Relaxed crystal structures

Cu4ScO5 (I4/m), relaxed in r2SCAN+rVV10:
{"group": "I4/m", "cell": {"a": 6.771, "c": 4.229}, "sites": [["Sc", "2a", 0, 0, 0], ["Cu", "8h", 0.1945, 0.4012, 0], ["O", "2b", 0, 0, 0.5], ["O", "8h", 0.1035, 0.7041, 0]]}

Cu4MgO5 (I4/m), relaxed in r2SCAN+rVV10:
{"group": "I4/m", "cell": {"a": 6.247, "c": 5.013}, "sites": [["Mg", "2a", 0, 0, 0], ["Cu", "8h", 0.1973, 0.3998, 0], ["O", "2b", 0, 0, 0.5], ["O", "8h", 0.1052, 0.6977, 0]]}

CaPt4O5 (I4/m), relaxed in r2SCAN+rVV10:
{"group": "I4/m", "cell": {"a": 6.638, "c": 6.348}, "sites": [["Ca", "2a", 0, 0, 0], ["Pt", "8h", 0.1995, 0.3829, 0], ["O", "2b", 0, 0, 0.5], ["O", "8h", 0.1027, 0.6653, 0]]}

CaPt(CN)4 (I4/m), relaxed in r2SCAN+rVV10:
{"group": "I4/m", "cell": {"a": 7.555, "c": 6.476}, "sites": [["Ca", "2a", 0, 0, 0], ["Pt", "2b", 0, 0, 0.5], ["C", "8h", 0.2778, 0.3616, 0], ["N", "8h", 0.1513, 0.275, 0]]}

YIr(CN)4 (I4/m), relaxed in r2SCAN+rVV10:
{"group": "I4/m", "cell": {"a": 7.376, "c": 5.906}, "sites": [["Y", "2a", 0, 0, 0], ["Ir", "2b", 0, 0, 0.5], ["C", "8h", 0.2651, 0.3704, 0], ["N", "8h", 0.1312, 0.2864, 0]]}

RhIr(CN)4 (I4/m), relaxed in r2SCAN+rVV10:
{"group": "I4/m", "cell": {"a": 7.125, "c": 5.657}, "sites": [["Rh", "2a", 0, 0, 0], ["Ir", "2b", 0, 0, 0.5], ["C", "8h", 0.2782, 0.3335, 0], ["N", "8h", 0.1566, 0.2247, 0]]}

Ca4PdO5 (I4/m), relaxed in r2SCAN+rVV10:
{"group": "I4/m", "cell": {"a": 7.44, "c": 4.718}, "sites": [["Pd", "2a", 0, 0, 0], ["Ca", "8h", 0.2031, 0.3977, 0], ["O", "2b", 0, 0, 0.5], ["O", "8h", 0.0989, 0.7002, 0]]}

Ca4PdO5 (I4/m), no spin, relaxed in r2SCAN+rVV10:
{"group": "I4/m", "cell": {"a": 7.409, "c": 4.753}, "sites": [["Pd", "2a", 0, 0, 0], ["Ca", "8h", 0.2043, 0.3979, 0], ["O", "2b", 0, 0, 0.5], ["O", "8h", 0.0977, 0.7012, 0]]}

Li4RhH5 (I4/m), relaxed in r2SCAN+rVV10:
{"group": "I4/m", "cell": {"a": 6.282, "c": 3.975}, "sites": [["Rh", "2a", 0, 0, 0], ["Li", "8h", 0.2117, 0.3918, 0], ["H", "2b", 0, 0, 0.5], ["H", "8h", 0.0718, 0.7329, 0]]}

Li4RhH4F (I4/m), relaxed in r2SCAN+rVV10:
{"group": "I4/m", "cell": {"a": 5.882, "c": 5.786}, "sites": [["Rh", "2a", 0, 0, 0], ["Li", "8h", 0.2118, 0.4, 0], ["F", "2b", 0, 0, 0.5], ["H", "8h", 0.0812, 0.7244, 0]]}

Li4RuH4F (P-1), relaxed in r2SCAN+rVV10:
{"group": "P-1", "cell": {"a": 4.896, "b": 4.901, "c": 5.068, "alpha": 103.66, "beta": 114.79, "gamma": 105.49}, "sites": [["Li", "2i", 0.1999, 0.5094, 0.8938], ["Li", "2i", 0.3317, 0.8886, 0.6487], ["Ru", "1a", 0, 0, 0], ["H", "2i", 0.2205, 0.8296, 0.2144], ["H", "2i", 0.3433, 0.203, 0.9913], ["F", "1g", 0, 0.5, 0.5]]}

YIr(CN)4 (I4/m), relaxed in r2SCAN:
{"group": "I4/m", "cell": {"a": 7.506, "c": 6.059}, "sites": [["Y", "2a", 0, 0, 0], ["Ir", "2b", 0, 0, 0.5], ["C", "8h", 0.2766, 0.36, 0], ["N", "8h", 0.1491, 0.2715, 0]]}
